Relaxed structures from a DFT study of these cases:
- a (110) superlattice of rock-salt MgO and BeO; 3 and 1 cation planes in turn, stress-free
- wurtzite BeO; stress-free

They can include metastable forms, forms that only their symmetry keeps from distorting, and reference structures, such as a clean host or a free molecule. Many lattices were held, and may come from another functional. Learned potentials proposed many of the starting structures, and made any amorphous part.

A crystal, started in the rock salt structure (BeMg3O4), relaxed in PBEsol with the lattice free:
{"group": "Pm", "cell": {"a": 2.963, "b": 5.771, "c": 4.266, "beta": 92.14}, "sites": [["Be", "1a", 0.2781, 0, 0.5795], ["Mg", "1b", 0.5527, 0.5, 0.4996], ["Mg", "2c", 0.0115, 0.2472, 0.008], ["O", "1a", 0.4944, 0, 0.9311], ["O", "1b", 0.5319, 0.5, 0.9982], ["O", "2c", 0.0646, 0.2437, 0.4891]]}

A crystal, started in the rock salt structure (BeMg3O4), relaxed in r2SCAN+rVV10 with the lattice free:
{"group": "Pm", "cell": {"a": 2.95, "b": 5.744, "c": 4.243, "beta": 92.18}, "sites": [["Be", "1a", 0.2745, 0, 0.5802], ["Mg", "1b", 0.5533, 0.5, 0.4991], ["Mg", "2c", 0.0124, 0.2475, 0.0078], ["O", "1a", 0.4948, 0, 0.9315], ["O", "1b", 0.5325, 0.5, 0.998], ["O", "2c", 0.0647, 0.244, 0.4891]]}

A crystal, started in the rock salt structure (BeMg3O4), relaxed in LDA with the lattice free:
{"group": "Pm", "cell": {"a": 2.929, "b": 5.712, "c": 4.206, "beta": 92.05}, "sites": [["Be", "1a", 0.2825, 0, 0.5781], ["Mg", "1b", 0.5522, 0.5, 0.4992], ["Mg", "2c", 0.0112, 0.2471, 0.0071], ["O", "1a", 0.4958, 0, 0.9328], ["O", "1b", 0.5304, 0.5, 0.9983], ["O", "2c", 0.063, 0.2437, 0.49]]}
